Relaxed point defects in InN (P63mc)

Each is one defect in a periodic cell, named by the atoms that it adds and removes. Nearby atoms may have rearranged, and its site needn't be the most stable one. Unless it was free, the lattice is the bulk crystal's, which may come from another functional.

One N vacancy (In54N53, charge +1), relaxed in r2SCAN+rVV10:
107
Lattice="10.5855 0 0 5.2927 9.1673 0 0 0 17.2241" pbc="T T T"
In 15.871 9.164 0.057
N 3.508 0.005 2.153
N 7.065 0.002 2.154
N 1.755 3.037 2.153
N 8.82 3.04 2.155
N 5.286 3.054 2.151
N 7.043 6.12 2.156
N 10.581 6.11 2.152
N 14.117 6.12 2.154
In 3.531 2.041 2.878
In 7.044 2.042 2.876
In 10.579 2.027 2.854
In 5.289 5.083 2.876
In 8.821 5.093 2.87
In 12.336 5.092 2.87
In 7.049 8.148 2.856
In 10.578 8.14 2.869
In 14.116 8.152 2.853
N 3.526 2.038 5.029
N 7.051 2.039 5.029
N 10.58 2.02 4.999
N 5.289 5.091 5.029
N 8.815 5.091 5.023
N 12.348 5.089 5.021
N 7.038 8.157 5
N 10.579 8.153 5.02
N 14.118 8.154 4.999
In 1.765 1.022 5.746
In 8.809 1.019 5.747
In 10.579 4.072 5.734
In 5.285 7.124 5.747
In 8.815 7.129 5.735
In 12.34 7.127 5.735
In 5.288 1.019 5.751
In 3.525 4.074 5.751
In 7.052 4.074 5.751
N 1.763 1.02 7.898
N 5.293 1.02 7.906
N 8.823 1.02 7.899
N 3.528 4.077 7.906
N 7.058 4.077 7.906
N 10.585 4.072 7.89
N 5.292 7.135 7.899
N 8.818 7.134 7.891
N 12.35 7.132 7.892
In 3.527 0.001 8.616
In 7.057 -0.001 8.616
In 10.585 0.002 8.619
In 5.293 3.057 8.617
In 8.822 3.057 8.617
In 12.348 3.057 8.616
In 7.056 6.115 8.617
In 10.583 6.112 8.612
In 14.112 6.115 8.616
N 0.008 0.007 10.773
N 3.534 0.006 10.772
N 7.065 0.005 10.771
N 1.77 3.062 10.772
N 5.3 3.063 10.771
N 8.83 3.061 10.772
N 3.535 6.12 10.771
N 7.063 6.12 10.772
N 10.59 6.116 10.774
In 1.77 1.025 11.482
In 5.3 1.026 11.473
In 8.829 1.024 11.48
In 3.536 4.082 11.474
In 7.064 4.082 11.473
In 10.592 4.076 11.485
In 5.299 7.139 11.48
In 8.824 7.139 11.484
In 12.358 7.137 11.481
N 5.295 1.021 13.638
N 8.823 1.02 13.647
N 3.53 4.077 13.638
N 7.06 4.078 13.637
N 5.294 7.133 13.647
N 1.765 1.021 13.65
N 10.587 4.067 13.657
N 8.815 7.136 13.656
N 12.355 7.135 13.652
In 3.533 2.042 14.342
In 7.057 2.043 14.343
In 5.295 5.093 14.343
In 8.821 5.094 14.348
In 12.354 5.094 14.348
In 10.587 8.155 14.347
In 10.586 2.027 14.365
In 7.048 8.156 14.364
In 14.123 8.155 14.358
N 3.529 2.039 16.509
N 7.054 2.04 16.509
N 5.292 5.091 16.51
N 8.82 5.094 16.517
N 12.348 5.092 16.518
N 10.582 8.15 16.517
N 14.121 8.155 16.545
N 10.582 2.018 16.555
N 7.039 8.157 16.554
In 3.532 0.01 17.214
In 7.048 0.01 17.213
In 1.772 3.057 17.214
In 5.291 3.057 17.216
In 8.81 3.061 17.219
In 3.53 6.102 17.215
In 7.054 6.102 17.219
In 10.585 6.113 17.219

One In vacancy (In53N54, charge -3), relaxed in r2SCAN+rVV10:
107
Lattice="10.5855 0 0 5.2927 9.1673 0 0 0 17.2241" pbc="T T T"
In 5.291 3.057 0.001
N 5.282 3.049 2.169
N 8.802 3.054 2.167
N 12.346 3.055 2.165
N 7.046 6.094 2.166
N 10.572 6.102 2.152
N 14.096 6.091 2.165
N 8.82 9.163 2.164
N 12.323 9.16 2.164
N 15.863 9.157 2.282
In 3.511 2.026 2.849
In 7.052 2.023 2.849
In 10.575 1.989 2.799
In 5.279 5.095 2.849
In 8.805 5.083 2.843
In 12.337 5.082 2.844
In 10.571 8.141 2.844
In 7.012 8.163 2.798
In 14.132 8.159 2.797
N 3.525 2.037 5.03
N 7.054 2.036 5.031
N 10.583 2.056 5.026
N 5.288 5.094 5.031
N 8.819 5.094 5.026
N 12.342 5.093 5.027
N 7.071 8.139 5.025
N 10.581 8.146 5.027
N 14.091 8.138 5.024
In 1.746 1.009 5.707
In 5.289 1.015 5.726
In 8.833 1.009 5.705
In 3.521 4.075 5.726
In 7.055 4.075 5.725
In 10.58 4.072 5.727
In 5.288 7.148 5.704
In 8.815 7.13 5.727
In 12.346 7.13 5.727
N 1.768 1.024 7.887
N 5.295 1.025 7.897
N 8.824 1.024 7.886
N 3.531 4.079 7.897
N 7.058 4.079 7.896
N 10.588 4.081 7.899
N 5.295 7.135 7.885
N 8.825 7.134 7.899
N 12.35 7.134 7.899
In 0.002 0.005 8.601
In 3.527 0.004 8.607
In 7.063 0.004 8.607
In 5.294 3.06 8.615
In 8.825 3.057 8.606
In 12.349 3.057 8.607
In 3.532 6.12 8.607
In 7.056 6.119 8.607
In 10.587 6.115 8.612
N 0.011 0.012 10.753
N 3.539 0.011 10.758
N 7.068 0.012 10.758
N 1.775 3.067 10.758
N 5.302 3.066 10.77
N 8.83 3.066 10.758
N 3.54 6.123 10.758
N 7.065 6.121 10.759
N 10.596 6.122 10.754
In 1.773 1.029 11.494
In 5.304 1.024 11.495
In 8.836 1.029 11.495
In 3.535 4.089 11.495
In 7.071 4.088 11.495
In 10.596 4.089 11.494
In 5.304 7.146 11.496
In 8.834 7.14 11.494
In 12.359 7.141 11.494
N 1.765 1.021 13.627
N 5.295 1.018 13.645
N 8.826 1.021 13.629
N 3.528 4.079 13.645
N 7.059 4.077 13.645
N 10.586 4.073 13.627
N 5.295 7.137 13.63
N 8.819 7.134 13.626
N 12.356 7.135 13.626
In 3.521 2.035 14.376
In 7.071 2.033 14.375
In 10.59 2.02 14.441
In 5.294 5.111 14.375
In 8.833 5.102 14.388
In 12.34 5.105 14.385
In 10.589 8.137 14.385
In 7.043 8.165 14.44
In 14.139 8.166 14.442
N 3.536 2.041 16.527
N 7.042 2.036 16.525
N 10.583 2.089 16.513
N 5.285 5.083 16.524
N 8.796 5.078 16.537
N 12.357 5.079 16.535
N 7.101 8.122 16.512
N 14.056 8.116 16.51
N 10.578 8.161 16.535
In 8.857 3.008 17.213
In 12.306 3.013 17.21
In 10.576 6.105 17.197
In 7.035 6.168 17.212
In 14.119 6.166 17.21
In 8.763 9.149 17.209
In 12.398 9.145 17.21

One In vacancy (In53N54, charge -2, atomic moments summing to 0.7 μB), relaxed in r2SCAN+rVV10:
107
Lattice="10.5855 0 0 5.2927 9.1673 0 0 0 17.2241" pbc="T T T"
In 7.048 0.042 0.037
In 5.29 3.056 0.011
In 3.555 6.079 0.035
N 5.283 3.049 2.173
N 12.342 3.05 2.164
N 8.807 3.055 2.167
N 7.05 6.097 2.166
N 10.577 6.106 2.157
N 14.1 6.094 2.183
N 15.846 9.146 2.228
N 8.813 9.162 2.162
N 12.328 9.164 2.185
In 10.572 1.971 2.798
In 6.996 8.167 2.8
In 14.136 8.16 2.839
In 3.51 2.025 2.856
In 7.057 2.036 2.867
In 5.291 5.093 2.866
In 8.81 5.084 2.852
In 12.332 5.075 2.857
In 10.563 8.141 2.857
N 3.526 2.037 5.031
N 7.055 2.038 5.038
N 10.582 2.05 5.017
N 5.291 5.094 5.037
N 8.821 5.094 5.029
N 12.344 5.092 5.03
N 7.066 8.142 5.018
N 10.58 8.147 5.031
N 14.092 8.138 5.042
In 1.747 1.01 5.71
In 5.289 1.017 5.732
In 8.832 1.013 5.716
In 3.524 4.074 5.732
In 7.058 4.077 5.734
In 10.581 4.066 5.728
In 5.291 7.146 5.716
In 8.811 7.132 5.728
In 12.342 7.127 5.735
N 1.768 1.025 7.888
N 5.296 1.025 7.9
N 8.824 1.026 7.893
N 3.533 4.08 7.9
N 7.059 4.08 7.902
N 10.589 4.081 7.899
N 5.296 7.135 7.893
N 8.825 7.135 7.899
N 12.35 7.134 7.904
In 0.004 0.006 8.601
In 3.527 0.005 8.606
In 7.062 0.005 8.608
In 1.765 3.059 8.607
In 5.295 3.061 8.616
In 8.826 3.06 8.608
In 3.532 6.119 8.608
In 7.059 6.119 8.607
In 10.587 6.115 8.609
N 0.011 0.013 10.756
N 3.54 0.013 10.759
N 7.068 0.014 10.764
N 1.777 3.069 10.759
N 5.305 3.068 10.772
N 8.832 3.072 10.762
N 3.541 6.123 10.763
N 7.071 6.122 10.761
N 10.598 6.123 10.756
In 1.775 1.032 11.486
In 5.303 1.028 11.491
In 8.837 1.036 11.48
In 3.536 4.088 11.491
In 7.072 4.09 11.492
In 10.599 4.09 11.489
In 5.31 7.144 11.479
In 8.837 7.142 11.486
In 12.358 7.14 11.482
N 1.768 1.025 13.623
N 5.298 1.023 13.646
N 8.827 1.032 13.626
N 3.533 4.08 13.646
N 7.065 4.082 13.647
N 10.592 4.082 13.627
N 5.304 7.133 13.625
N 8.83 7.136 13.623
N 12.354 7.135 13.632
In 14.139 8.167 14.331
In 3.523 2.037 14.372
In 7.068 2.042 14.369
In 10.598 2.03 14.42
In 5.3 5.105 14.368
In 8.838 5.107 14.383
In 12.346 5.097 14.378
In 10.584 8.147 14.378
In 7.055 8.168 14.41
N 13.889 8.019 16.433
N 3.537 2.041 16.526
N 7.05 2.052 16.523
N 10.577 2.09 16.497
N 5.301 5.083 16.522
N 8.812 5.086 16.533
N 12.364 5.088 16.535
N 7.119 8.102 16.483
N 10.594 8.166 16.536
In 8.864 3.026 17.221
In 12.304 2.999 17.218
In 10.58 6.109 17.212
In 7.053 6.16 17.222
In 8.751 9.157 17.217

One interstitial N atom (In54N55, charge +1, atomic moments summing to 1.4 μB), loosely relaxed in r2SCAN+rVV10:
109
Lattice="10.5855 0 0 5.2927 9.1673 0 0 0 17.2241" pbc="T T T"
In 1.763 3.044 0.008
In 8.825 3.045 0.009
In 5.297 3.054 0.011
In 7.052 6.113 0.01
In 10.583 6.106 0.008
In 8.814 9.165 0.008
N 15.451 8.917 1.786
N 3.596 0.013 2.164
N 7.02 0.006 2.152
N 1.812 3.103 2.164
N 5.312 3.063 2.168
N 8.827 3.051 2.174
N 3.518 6.07 2.152
N 7.058 6.113 2.174
N 10.578 6.105 2.173
N 0.512 0.291 2.473
In 3.548 2.045 2.875
In 7.058 2.03 2.88
In 5.29 5.091 2.881
In 8.818 5.087 2.887
In 12.347 5.107 2.894
In 10.599 8.135 2.894
In 10.626 2.333 3.03
In 7.337 8.031 3.029
In 13.879 8.009 2.964
N 3.535 2.043 5.033
N 7.067 2.044 5.035
N 5.301 5.102 5.036
N 8.834 5.104 5.05
N 10.602 2.088 5.134
N 12.362 5.116 5.056
N 7.107 8.141 5.133
N 10.61 8.153 5.056
N 14.135 8.164 5.063
In 1.786 1.033 5.787
In 5.3 1.031 5.76
In 8.826 1.043 5.772
In 3.539 4.078 5.76
In 7.063 4.081 5.758
In 10.599 4.131 5.831
In 5.314 7.126 5.772
In 8.875 7.119 5.831
In 12.362 7.139 5.812
N 1.781 1.03 7.938
N 5.303 1.03 7.915
N 8.833 1.029 7.924
N 3.542 4.08 7.915
N 7.068 4.082 7.912
N 5.306 7.139 7.923
N 10.601 4.093 7.966
N 8.843 7.137 7.966
N 12.368 7.142 7.951
In 0.012 0.009 8.633
In 3.545 0.016 8.648
In 7.066 0.02 8.638
In 1.784 3.065 8.648
In 5.305 3.065 8.634
In 8.827 3.066 8.637
In 3.549 6.111 8.638
In 7.067 6.114 8.637
In 10.606 6.125 8.666
N 0.016 0.011 10.786
N 3.548 0.011 10.799
N 7.07 0.013 10.788
N 1.782 3.069 10.798
N 5.308 3.066 10.788
N 8.833 3.071 10.787
N 3.546 6.117 10.788
N 7.075 6.116 10.786
N 10.598 6.12 10.799
In 1.781 1.03 11.49
In 5.31 1.031 11.504
In 8.836 1.035 11.479
In 3.547 4.084 11.503
In 7.071 4.084 11.501
In 10.598 4.088 11.487
In 5.313 7.136 11.479
In 8.838 7.137 11.487
In 12.36 7.137 11.471
N 8.826 1.02 13.643
N 10.583 4.087 13.644
N 5.3 7.125 13.643
N 8.835 7.114 13.644
N 12.321 7.107 13.62
N 1.772 1.018 13.654
N 5.3 1.015 13.665
N 3.534 4.073 13.665
N 7.06 4.071 13.663
In 10.591 2.06 14.316
In 7.084 8.134 14.317
In 14.08 8.124 14.264
In 3.537 2.036 14.371
In 7.065 2.034 14.368
In 5.299 5.093 14.368
In 8.822 5.088 14.373
In 12.349 5.088 14.361
In 10.587 8.141 14.361
N 14.033 8.097 16.415
N 3.529 2.033 16.537
N 7.062 2.029 16.536
N 10.583 2.048 16.493
N 5.292 5.094 16.535
N 8.814 5.085 16.542
N 12.336 5.077 16.524
N 7.069 8.134 16.494
N 10.568 8.138 16.524
In 15.823 9.131 16.875
In 14.101 6.1 17.216
In 12.336 9.155 17.215

One interstitial N atom (In54N55, charge +3), loosely relaxed in r2SCAN+rVV10:
109
Lattice="10.5855 0 0 5.2927 9.1673 0 0 0 17.2241" pbc="T T T"
In 8.809 3.046 0.017
In 7.049 6.101 0.016
In 10.563 6.097 0.016
In 14.099 6.112 0
In 12.345 9.15 0.004
In 15.86 9.155 0.002
In 3.505 2.027 2.064
N 5.324 3.072 2.102
N 12.279 3.069 2.103
N 8.805 9.094 2.107
N 8.801 3.034 2.183
N 7.04 6.095 2.182
N 10.563 6.094 2.182
N 14.094 6.094 2.167
N 12.329 9.148 2.171
N 15.862 9.148 2.17
In 7.041 2.008 2.85
In 10.567 2.011 2.847
In 5.269 5.088 2.847
In 12.335 5.081 2.841
In 7.032 8.134 2.848
In 8.802 5.071 2.872
In 10.577 8.129 2.851
In 14.097 8.13 2.857
N 4.027 1.751 4.474
N 7.071 2.031 5.031
N 10.575 2.038 5.027
N 5.309 5.072 5.026
N 8.814 5.074 5.041
N 12.324 5.079 5.02
N 7.072 8.127 5.029
N 10.576 8.105 5.032
N 14.116 8.128 5.037
N 3.21 2.221 5.117
In 8.83 0.998 5.76
In 7.069 4.059 5.784
In 10.562 4.066 5.778
In 5.301 7.111 5.758
In 8.816 7.089 5.785
In 12.353 7.106 5.763
In 3.523 4.495 5.947
In 1.399 0.798 5.95
In 5.699 0.761 5.97
N 8.829 1.004 7.92
N 7.059 4.061 7.925
N 10.594 4.063 7.921
N 5.301 7.123 7.917
N 8.829 7.119 7.927
N 12.361 7.124 7.92
N 1.772 1.007 7.986
N 5.302 1.004 7.992
N 3.535 4.071 7.983
In 8.827 3.048 8.652
In 5.318 3.057 8.688
In 12.333 3.059 8.687
In 7.066 6.096 8.655
In 10.59 6.097 8.656
In 14.123 6.147 8.722
In 8.827 9.125 8.694
In 12.391 9.138 8.73
In 15.853 9.137 8.723
N 0.019 0.005 10.839
N 3.543 0 10.824
N 7.069 0.003 10.843
N 1.781 3.058 10.818
N 5.305 3.056 10.819
N 8.836 3.057 10.792
N 3.547 6.11 10.839
N 7.071 6.112 10.795
N 10.603 6.113 10.796
In 1.79 1.029 11.544
In 5.296 1.026 11.543
In 8.836 1.033 11.525
In 3.543 4.065 11.544
In 7.078 4.078 11.512
In 10.593 4.08 11.514
In 5.321 7.128 11.528
In 8.837 7.121 11.516
In 12.357 7.125 11.529
N 1.772 1.023 13.703
N 5.281 1.022 13.702
N 8.821 1.009 13.664
N 3.528 4.062 13.702
N 7.058 4.073 13.665
N 10.583 4.075 13.667
N 5.288 7.134 13.668
N 8.823 7.124 13.67
N 12.359 7.132 13.667
In 3.527 2.037 14.421
In 7.069 2.034 14.351
In 10.57 2.036 14.354
In 5.299 5.104 14.352
In 8.82 5.089 14.378
In 12.344 5.104 14.354
In 7.053 8.138 14.354
In 10.595 8.137 14.352
In 14.115 8.149 14.377
N 7.077 2.007 16.511
N 10.541 2.011 16.51
N 5.282 5.124 16.511
N 8.806 5.078 16.544
N 12.331 5.123 16.512
N 7.019 8.121 16.515
N 10.604 8.114 16.513
N 14.103 8.14 16.536
N 3.516 2.032 16.688
In 5.379 3.104 17.118
In 12.24 3.106 17.126
In 8.815 9.052 17.119

One interstitial N atom (In54N55, charge -1), loosely relaxed in r2SCAN+rVV10:
109
Lattice="10.5855 0 0 5.2927 9.1673 0 0 0 17.2241" pbc="T T T"
N 12.344 3.05 2.122
N 5.307 3.056 2.111
N 8.819 3.053 2.131
N 7.059 6.095 2.13
N 5.287 9.156 2.127
N 8.821 9.152 2.12
N 3.53 6.098 2.151
N 10.589 6.105 2.152
N 12.346 9.161 2.151
In 3.544 2.036 2.788
In 7.054 2.037 2.848
In 10.577 2.029 2.824
In 7.054 8.13 2.821
In 5.298 5.076 2.852
In 8.821 5.084 2.855
In 12.351 5.078 2.86
In 10.58 8.144 2.861
In 14.11 8.138 2.851
N 3.577 2.057 4.913
N 7.06 2.045 5.003
N 10.57 2.032 4.982
N 5.304 5.079 5.008
N 8.832 5.094 5.015
N 12.36 5.082 5.021
N 7.048 8.126 4.977
N 14.108 8.139 5.012
N 10.586 8.152 5.022
In 1.793 1.027 5.589
In 5.282 1.032 5.734
In 8.812 1.011 5.715
In 3.538 4.045 5.737
In 7.069 4.074 5.745
In 10.594 4.059 5.725
In 5.288 7.115 5.714
In 8.814 7.138 5.727
In 12.346 7.121 5.738
N 2.346 1.313 7.578
N 5.397 1.039 7.883
N 8.798 1.022 7.863
N 3.595 4.125 7.889
N 7.103 4.088 7.909
N 10.601 4.076 7.88
N 5.295 7.09 7.864
N 8.838 7.125 7.885
N 12.36 7.124 7.902
In 8.86 3.035 8.615
In 5.322 3.061 8.601
In 12.39 3.163 8.635
In 3.543 6.109 8.615
In 7.07 6.13 8.616
In 10.591 6.103 8.605
In 8.959 9.138 8.618
In 12.372 9.164 8.615
In 15.672 9.035 8.716
N 1.533 0.931 8.769
N 7.087 0 10.77
N 5.334 3.066 10.765
N 8.861 3.053 10.774
N 12.402 3.151 10.798
N 3.559 6.12 10.77
N 7.084 6.126 10.774
N 10.61 6.114 10.759
N 8.931 9.148 10.776
N 15.797 9.109 10.876
In 1.776 1.016 11.204
In 5.34 1.031 11.489
In 8.817 1.029 11.532
In 3.582 4.093 11.496
In 7.098 4.083 11.465
In 10.621 4.087 11.485
In 5.313 7.105 11.532
In 8.858 7.139 11.479
In 12.377 7.13 11.464
N 1.78 1.014 13.486
N 5.319 1.021 13.649
N 7.083 4.074 13.632
N 10.603 4.076 13.643
N 8.842 7.126 13.639
N 12.369 7.126 13.627
N 8.824 1.021 13.683
N 3.561 4.076 13.655
N 5.309 7.112 13.683
In 3.515 2.016 14.293
In 10.634 2.018 14.299
In 8.844 5.093 14.349
In 12.374 5.09 14.341
In 10.608 8.147 14.339
In 7.077 8.181 14.3
In 7.069 2.046 14.365
In 5.322 5.081 14.366
In 14.128 8.143 14.354
N 3.53 2.028 16.472
N 7.067 2.033 16.517
N 10.598 2.029 16.473
N 5.303 5.09 16.518
N 8.833 5.09 16.507
N 12.359 5.094 16.502
N 7.065 8.15 16.474
N 10.599 8.14 16.5
N 14.115 8.14 16.515
In 5.297 3.049 17.191
In 1.77 3.052 17.19
In 8.838 3.05 17.201
In 3.537 6.105 17.22
In 7.069 6.115 17.202
In 10.597 6.108 17.219
In 5.301 9.163 17.194
In 8.831 9.16 17.189
In 12.355 9.164 17.219

One interstitial N atom (In54N55, charge -3), loosely relaxed in r2SCAN+rVV10:
109
Lattice="10.5855 0 0 5.2927 9.1673 0 0 0 17.2241" pbc="T T T"
In 5.293 3.054 0.023
In 10.585 6.109 0.017
N 3.548 0.009 2.113
N 7.032 0.007 2.118
N 1.785 3.06 2.116
N 8.79 3.06 2.112
N 3.525 6.079 2.118
N 7.05 6.072 2.111
N 5.291 9.16 2.111
N 5.29 3.05 2.175
N 10.58 6.104 2.168
In 10.578 2.052 2.805
In 7.073 8.125 2.802
In 14.093 8.132 2.81
In 3.514 2.023 2.893
In 7.063 2.022 2.895
In 5.287 5.099 2.894
In 8.809 5.079 2.886
In 12.352 5.08 2.886
In 10.58 8.15 2.885
N 10.582 2.199 4.877
N 7.198 8.063 4.872
N 13.999 8.083 4.889
N 3.509 2.025 5.05
N 8.816 5.088 5.037
N 12.36 5.093 5.037
N 10.592 8.159 5.035
N 7.086 2.024 5.051
N 5.296 5.127 5.05
In 10.589 4.092 5.74
In 8.841 7.123 5.737
In 12.347 7.129 5.736
In 1.691 0.974 5.759
In 5.296 1.022 5.752
In 8.897 0.986 5.782
In 3.533 4.076 5.751
In 7.056 4.075 5.754
In 5.305 7.213 5.778
N 0.006 0.003 6.456
N 5.289 1.023 7.912
N 3.528 4.073 7.91
N 7.058 4.078 7.912
N 10.586 4.085 7.918
N 8.831 7.128 7.916
N 12.342 7.128 7.916
N 1.874 1.084 8.064
N 8.688 1.097 8.068
N 5.293 6.983 8.069
In 15.861 9.162 8.533
In 5.294 3.059 8.604
In 8.81 3.087 8.648
In 12.359 3.08 8.64
In 7.079 6.091 8.646
In 10.587 6.114 8.614
In 14.094 6.087 8.643
In 8.845 9.165 8.64
In 12.316 9.165 8.646
N 0.002 0.006 10.749
N 5.297 3.06 10.779
N 8.829 3.087 10.82
N 12.351 3.082 10.814
N 7.087 6.107 10.818
N 10.589 6.115 10.778
N 14.094 6.106 10.817
N 8.843 9.158 10.814
N 12.333 9.155 10.82
In 1.763 1.02 11.428
In 8.828 1.023 11.427
In 5.298 7.138 11.423
In 5.296 1.026 11.494
In 3.536 4.076 11.492
In 7.058 4.078 11.494
In 10.592 4.091 11.495
In 8.838 7.13 11.497
In 12.344 7.128 11.499
N 1.765 1.017 13.616
N 8.821 1.018 13.615
N 5.294 7.127 13.612
N 5.293 1.018 13.655
N 3.529 4.072 13.653
N 7.056 4.072 13.655
N 10.588 4.077 13.655
N 8.827 7.128 13.656
N 12.347 7.126 13.658
In 3.526 2.034 14.344
In 7.063 2.033 14.344
In 10.587 2.032 14.33
In 5.293 5.097 14.342
In 7.054 8.149 14.329
In 14.121 8.15 14.328
In 8.824 5.093 14.351
In 12.351 5.093 14.356
In 10.589 8.147 14.355
N 3.535 2.039 16.496
N 7.048 2.037 16.496
N 10.585 2.039 16.492
N 5.29 5.081 16.494
N 8.828 5.094 16.502
N 12.342 5.095 16.506
N 7.06 8.143 16.491
N 10.586 8.136 16.505
N 14.11 8.143 16.49
In 3.537 0.004 17.206
In 7.051 0.003 17.209
In 1.773 3.057 17.208
In 8.811 3.057 17.205
In 3.53 6.101 17.21
In 7.055 6.098 17.203
In 5.293 9.165 17.199

One interstitial N atom (In54N55, charge +2, atomic moments summing to 0.7 μB), loosely relaxed in r2SCAN+rVV10:
109
Lattice="10.5855 0 0 5.2927 9.1673 0 0 0 17.2241" pbc="T T T"
In 8.81 3.036 0.008
In 7.044 6.087 0.013
In 10.574 6.081 0.013
In 14.101 6.093 0.005
In 12.34 9.141 0.006
In 15.863 9.145 0.003
N 5.311 3.046 2.12
N 12.311 3.038 2.138
N 8.806 9.046 2.078
N 8.805 3.032 2.168
N 3.514 6.084 2.17
N 7.033 6.074 2.178
N 10.579 6.072 2.178
N 5.278 9.142 2.168
N 12.331 9.142 2.172
In 3.519 1.962 2.305
In 7.032 8.113 2.85
In 7.05 2.006 2.859
In 10.561 2.006 2.855
In 5.267 5.066 2.864
In 8.805 5.066 2.867
In 12.347 5.064 2.862
In 10.579 8.11 2.852
In 14.099 8.123 2.863
N 4.004 1.767 4.589
N 7.117 2.052 5.028
N 10.538 2.057 5.022
N 5.305 5.08 5.04
N 8.819 5.102 5.034
N 12.334 5.092 5.037
N 7.065 8.143 5.026
N 10.593 8.116 5.031
N 14.12 8.136 5.038
N 3.151 2.267 5.296
In 8.833 1.002 5.769
In 7.078 4.078 5.771
In 10.563 4.082 5.767
In 5.302 7.121 5.759
In 8.819 7.121 5.77
In 12.364 7.118 5.768
In 5.647 0.839 5.891
In 1.45 0.871 5.883
In 3.528 4.405 5.947
N 8.828 1.015 7.928
N 7.064 4.076 7.92
N 10.593 4.078 7.917
N 5.3 7.137 7.918
N 8.829 7.137 7.918
N 12.36 7.14 7.925
N 1.761 1.024 7.96
N 5.305 1.025 7.95
N 3.534 4.107 8.018
In 8.829 3.059 8.644
In 7.067 6.113 8.642
In 10.589 6.113 8.643
In 5.315 3.071 8.673
In 12.337 3.07 8.675
In 14.123 6.16 8.716
In 8.825 9.157 8.654
In 12.377 9.159 8.705
In 15.862 9.154 8.701
N 0.017 0.008 10.826
N 3.541 0.011 10.795
N 7.066 0.008 10.829
N 1.776 3.063 10.813
N 5.306 3.061 10.811
N 8.834 3.061 10.789
N 3.542 6.123 10.838
N 7.07 6.118 10.787
N 10.599 6.118 10.788
In 1.786 1.031 11.528
In 5.296 1.029 11.53
In 8.835 1.033 11.518
In 3.542 4.075 11.526
In 7.076 4.084 11.506
In 10.591 4.084 11.508
In 5.317 7.134 11.521
In 8.835 7.135 11.5
In 12.354 7.134 11.522
N 1.77 1.014 13.684
N 5.284 1.014 13.686
N 8.821 1.005 13.663
N 3.528 4.057 13.684
N 7.059 4.068 13.661
N 10.581 4.069 13.663
N 5.286 7.122 13.664
N 8.82 7.123 13.655
N 12.354 7.121 13.665
In 3.527 2.03 14.406
In 7.065 2.028 14.356
In 10.577 2.03 14.359
In 5.295 5.09 14.357
In 8.82 5.089 14.373
In 12.346 5.089 14.359
In 7.048 8.133 14.352
In 10.592 8.132 14.354
In 14.113 8.139 14.375
N 7.066 2.003 16.515
N 10.557 2.008 16.518
N 5.28 5.092 16.516
N 8.807 5.072 16.537
N 12.338 5.087 16.519
N 7.019 8.108 16.507
N 10.601 8.102 16.509
N 14.102 8.127 16.536
N 3.519 2.008 16.622
In 8.812 9.06 17.131
In 5.34 3.067 17.155
In 12.285 3.064 17.171

One interstitial N atom (In54N55, charge -2, atomic moments summing to 0.8 μB), loosely relaxed in r2SCAN+rVV10:
109
Lattice="10.5855 0 0 5.2927 9.1673 0 0 0 17.2241" pbc="T T T"
In 5.296 3.056 0.016
In 10.587 6.11 0.014
N 3.541 0.009 2.121
N 7.029 0.008 2.117
N 1.78 3.055 2.125
N 8.803 3.057 2.131
N 3.523 6.077 2.118
N 7.054 6.086 2.128
N 15.866 9.154 2.123
N 5.29 3.051 2.169
N 10.582 6.106 2.166
In 10.585 2.039 2.821
In 7.067 8.139 2.817
In 14.081 8.126 2.813
In 3.519 2.027 2.888
In 7.059 2.025 2.882
In 5.287 5.096 2.881
In 8.813 5.083 2.883
In 12.35 5.078 2.881
In 10.578 8.151 2.879
N 10.596 2.141 4.917
N 7.163 8.099 4.909
N 13.96 8.06 4.897
N 3.518 2.03 5.047
N 7.077 2.028 5.04
N 5.296 5.117 5.038
N 8.819 5.087 5.038
N 12.346 5.069 5.033
N 10.568 8.157 5.03
In 3.532 4.078 5.749
In 7.054 4.073 5.749
In 10.583 4.069 5.747
In 8.823 7.125 5.742
In 12.307 7.104 5.733
In 5.271 7.19 5.744
In 1.732 0.991 5.787
In 5.298 1.018 5.75
In 8.856 0.965 5.754
N 15.862 9.157 6.452
N 5.308 1.026 7.91
N 3.543 4.09 7.909
N 7.062 4.083 7.909
N 10.59 4.074 7.92
N 8.826 7.135 7.917
N 12.329 7.121 7.911
N 1.902 1.099 8.03
N 8.714 1.068 8.027
N 5.281 7.025 8.021
In 0.027 0.024 8.559
In 3.572 0.004 8.645
In 1.791 3.093 8.645
In 5.299 3.06 8.606
In 8.814 3.071 8.633
In 7.066 6.106 8.629
In 10.576 6.106 8.617
In 14.091 6.106 8.637
In 12.327 9.154 8.642
N 0.016 0.013 10.753
N 5.3 3.061 10.776
N 8.829 3.077 10.802
N 12.357 3.082 10.813
N 7.076 6.112 10.798
N 10.586 6.112 10.779
N 14.101 6.113 10.807
N 8.845 9.161 10.814
N 12.342 9.156 10.812
In 8.832 1.021 11.44
In 5.298 7.143 11.438
In 1.775 1.026 11.453
In 5.303 1.028 11.493
In 3.542 4.082 11.491
In 7.063 4.081 11.484
In 10.59 4.085 11.492
In 8.832 7.129 11.492
In 12.343 7.126 11.495
N 1.769 1.019 13.63
N 8.824 1.017 13.621
N 7.059 4.074 13.645
N 5.295 7.131 13.618
N 5.297 1.02 13.653
N 3.533 4.075 13.652
N 10.586 4.075 13.652
N 8.824 7.127 13.652
N 12.347 7.126 13.654
In 3.532 2.038 14.348
In 7.066 2.037 14.345
In 10.588 2.033 14.34
In 5.298 5.1 14.345
In 7.056 8.15 14.338
In 14.119 8.149 14.334
In 8.824 5.093 14.354
In 12.351 5.091 14.353
In 10.587 8.147 14.352
N 3.536 2.04 16.5
N 7.054 2.041 16.499
N 10.586 2.037 16.501
N 5.295 5.085 16.499
N 8.827 5.094 16.507
N 12.343 5.093 16.505
N 7.06 8.145 16.499
N 10.584 8.139 16.504
N 14.109 8.144 16.494
In 3.536 0.005 17.211
In 7.05 0.005 17.207
In 1.773 3.056 17.214
In 8.817 3.058 17.216
In 3.53 6.101 17.208
In 7.059 6.104 17.214
In 5.291 9.163 17.208
